Relaxed structures: I4/mmm In(001) on I4/mmm MoSi2(110)

5 cells of In(001) on 3 of MoSi2(110), with [110] along [1-10]; the film is strained by +0.3% and −3.3% in the plane and +3.5% along its normal. The learned potential PET-MAD placed the film on the substrate, for up to three pairs of terminations. DFT then relaxed up to 6 Å on each side of the interface, with the rest of the substrate held and the rest of the film rigid, and the same atoms of each slab alone.

The interface (In25Mo18Si36), relaxed in r2SCAN+rVV10:
79
Lattice="2.2647 3.9146 0 -11.2823 3.9146 0 0 0 38.4" pbc="T T F"
Si -1.107 0.65 7.579
Si -5.655 3.279 7.582
Si -1.139 3.279 7.582
Si -7.873 4.564 7.579
Si -3.358 4.564 7.579
Si -7.906 7.193 7.582
Mo -3.379 1.962 7.664
Mo -10.146 5.877 7.664
Mo -5.63 5.877 7.664
Mo 0.001 0.001 9.85
Si -2.265 1.311 9.808
Si -4.5 2.605 9.808
Si 0.015 2.605 9.808
Mo -6.765 3.915 9.85
Mo -2.25 3.915 9.85
Si -9.031 5.226 9.808
Si -4.516 5.226 9.808
Si -6.751 6.52 9.808
Si -1.117 0.646 12.074
Mo -3.383 1.957 12.074
Mo 1.132 1.957 12.074
Si -5.649 3.268 12.074
Si -1.134 3.268 12.074
Si -7.884 4.561 12.074
Si -3.368 4.561 12.074
Mo -5.634 5.872 12.074
Si -7.9 7.183 12.074
Si -2.264 1.311 14.331
Si -4.502 2.604 14.331
Si 0.015 2.601 14.334
Mo -6.77 3.913 14.332
Mo -2.25 3.916 14.329
Mo 2.264 3.911 14.332
Si -9.033 5.222 14.334
Si -4.519 5.225 14.335
Si -6.756 6.516 14.334
Si -1.121 0.644 16.604
Mo -3.378 1.967 16.571
Si -5.649 3.265 16.606
Si -1.128 3.274 16.602
Si -7.895 4.551 16.616
Si -3.367 4.57 16.602
Mo -10.153 5.863 16.579
Mo -5.642 5.866 16.582
Si -7.906 7.17 16.615
Si -2.261 1.354 18.837
Si -4.469 2.629 18.839
Si 0 2.552 18.815
Mo -6.774 3.885 18.809
Mo 2.239 3.895 18.816
Mo -2.228 3.951 18.792
Si -4.552 5.185 18.81
Si -9.039 5.225 18.873
Si -6.753 6.516 18.865
In -5.908 2.177 21.235
In 0.285 3.818 21.224
In -2.825 2.935 21.363
In -10.161 4.319 21.407
In -6.981 5.114 21.395
In -0.799 1.762 23.558
In -8.043 3.196 23.631
In -4.851 4.101 23.567
In -9.016 6.353 23.61
In -1.701 4.861 23.651
In -6.039 2.101 26.029
In -2.876 2.884 26.029
In 0.286 3.667 26.029
In -10.099 4.45 26.029
In -6.936 5.233 26.029
In -0.846 1.702 28.425
In -8.068 3.268 28.425
In -4.906 4.051 28.425
In -1.743 4.834 28.425
In -8.966 6.4 28.425
In -6.039 2.099 30.836
In -2.876 2.882 30.836
In 0.286 3.665 30.836
In -10.098 4.448 30.836
In -6.936 5.231 30.836

The strained slab of I4/mmm In(001) alone (In25), relaxed in r2SCAN+rVV10:
25
Lattice="2.2647 3.9146 0 -11.2823 3.9146 0 0 0 23.04" pbc="T T F"
In -6.033 2.126 6.674
In -2.87 2.909 6.673
In 0.295 3.694 6.674
In -10.089 4.481 6.673
In -6.927 5.259 6.669
In -0.836 1.733 9.064
In -8.06 3.299 9.062
In -4.898 4.079 9.065
In -1.735 4.862 9.063
In -8.954 6.431 9.063
In -6.025 2.121 11.521
In -2.863 2.904 11.521
In 0.3 3.687 11.521
In -10.085 4.47 11.521
In -6.922 5.253 11.521
In -0.832 1.722 13.916
In -8.054 3.288 13.916
In -4.892 4.071 13.916
In -1.73 4.854 13.916
In -8.952 6.42 13.916
In -6.025 2.119 16.328
In -2.862 2.903 16.328
In 0.3 3.685 16.328
In -10.085 4.468 16.328
In -6.922 5.251 16.328
